Relaxed structures: Pnnm CuSe2(010) on Fm-3m BaF2(110)

3 cells of CuSe2(010) on 2 of BaF2(110), with [101] along [001]; the film is strained by +0.4% and −4.9% in the plane and +3.7% along its normal. The learned potential PET-MAD placed the film on the substrate, for up to three pairs of terminations. DFT then relaxed up to 6 Å on each side of the interface, with the rest of the substrate held and the rest of the film rigid, and the same atoms of each slab alone.

The interface (18 Ba, 12 Cu, 36 F and 24 Se atoms), relaxed in r2SCAN+rVV10:
90
Lattice="0 6.1552 0 -8.7048 0 0 0 0 44.8" pbc="T T F"
F -6.528 1.424 6.749
F -2.176 1.424 6.749
F -6.527 4.73 6.738
F -2.175 4.73 6.738
Ba -4.354 0 6.826
Ba -0.001 0 6.826
Ba -6.531 3.079 8.803
Ba -2.179 3.079 8.803
F -4.352 1.529 8.883
F 0 1.529 8.883
F -4.354 4.629 8.882
F -0.001 4.629 8.882
F -6.53 1.545 11.045
F -2.177 1.545 11.045
F -6.528 4.61 11.045
F -2.176 4.61 11.045
Ba -4.354 0.001 11.077
Ba -0.002 0.001 11.077
F -4.352 1.539 13.243
F 0 1.539 13.243
Ba -6.529 3.078 13.243
Ba -2.176 3.078 13.243
F -4.352 4.616 13.243
F 0 4.616 13.243
Ba -4.352 0 15.419
Ba 0 0 15.419
F -6.529 1.539 15.419
F -2.176 1.539 15.419
F -6.529 4.616 15.419
F -2.176 4.616 15.419
F -4.352 1.539 17.596
F 0 1.539 17.596
Ba -6.529 3.078 17.596
Ba -2.176 3.078 17.596
F -4.352 4.616 17.596
F 0 4.616 17.596
Ba -8.703 0.002 19.759
Ba -4.347 0.003 19.764
F -6.526 1.548 19.788
F -2.171 1.546 19.782
F -6.523 4.62 19.774
F -2.174 4.608 19.793
F -4.327 1.539 21.944
F -0.012 1.532 21.947
F -8.688 4.627 21.937
Ba -6.52 3.09 22.013
Ba -2.169 3.079 22.031
F -4.353 4.636 21.956
Ba -8.69 0.001 24.004
Ba -4.347 0.014 24.023
F -6.517 1.443 23.997
F -2.148 4.742 24.03
F -6.53 4.688 24.134
F -2.179 1.469 24.181
Se -0.746 2.189 26.849
Se -3.673 4.159 26.91
Se -6.515 0.072 26.966
Cu -0.111 0.012 27.844
Cu -2.987 2.004 27.822
Cu -5.915 4.042 27.863
Se -5.394 1.698 28.25
Se -8.312 3.755 28.2
Se -2.51 5.789 28.172
Se -8.293 0.694 30.196
Se -2.483 2.737 30.19
Se -5.388 4.788 30.222
Cu -5.934 0.941 30.907
Cu -0.125 2.999 30.874
Cu -3.032 5.039 30.895
Se -3.576 1.182 31.577
Se -6.489 3.236 31.599
Se -0.684 5.286 31.572
Se -6.484 0.163 33.436
Se -0.68 2.215 33.436
Se -3.582 4.267 33.436
Cu -3.04 1.961 34.167
Cu -5.942 4.013 34.167
Cu -0.138 6.064 34.167
Se -5.405 1.69 34.841
Se -8.307 3.742 34.841
Se -2.504 5.794 34.841
Se -8.331 0.631 36.781
Se -2.528 2.683 36.781
Se -5.429 4.735 36.781
Cu -5.906 0.988 37.175
Cu -0.102 3.04 37.175
Cu -3.004 5.092 37.175
Se -3.639 1.115 38.13
Se -6.541 3.167 38.13
Se -0.738 5.219 38.13

The strained slab of Pnnm CuSe2(010) alone (12 Cu and 24 Se atoms), relaxed in r2SCAN+rVV10:
36
Lattice="0 6.1552 0 -8.7048 0 0 0 0 25.6" pbc="T T F"
Se -6.531 0.112 7.164
Se -0.729 2.164 7.164
Se -3.63 4.216 7.163
Cu -2.989 2.046 8.109
Cu -5.89 4.098 8.11
Cu -0.087 6.15 8.109
Se -5.394 1.717 8.468
Se -8.296 3.769 8.468
Se -2.492 5.821 8.466
Se -8.278 0.706 10.463
Se -2.474 2.758 10.464
Se -5.375 4.809 10.464
Cu -5.921 0.959 11.149
Cu -0.117 3.011 11.149
Cu -3.02 5.06 11.158
Se -3.571 1.201 11.84
Se -6.473 3.252 11.84
Se -0.669 5.303 11.84
Se -6.467 0.183 13.686
Se -0.663 2.235 13.686
Se -3.565 4.286 13.686
Cu -3.023 1.981 14.417
Cu -5.925 4.032 14.417
Cu -0.121 6.084 14.417
Se -5.388 1.71 15.091
Se -8.29 3.762 15.091
Se -2.487 5.814 15.091
Se -8.314 0.651 17.03
Se -2.511 2.703 17.03
Se -5.412 4.755 17.03
Cu -5.889 1.008 17.424
Cu -0.086 3.06 17.424
Cu -2.987 5.112 17.424
Se -3.623 1.135 18.38
Se -6.524 3.187 18.38
Se -0.721 5.239 18.38
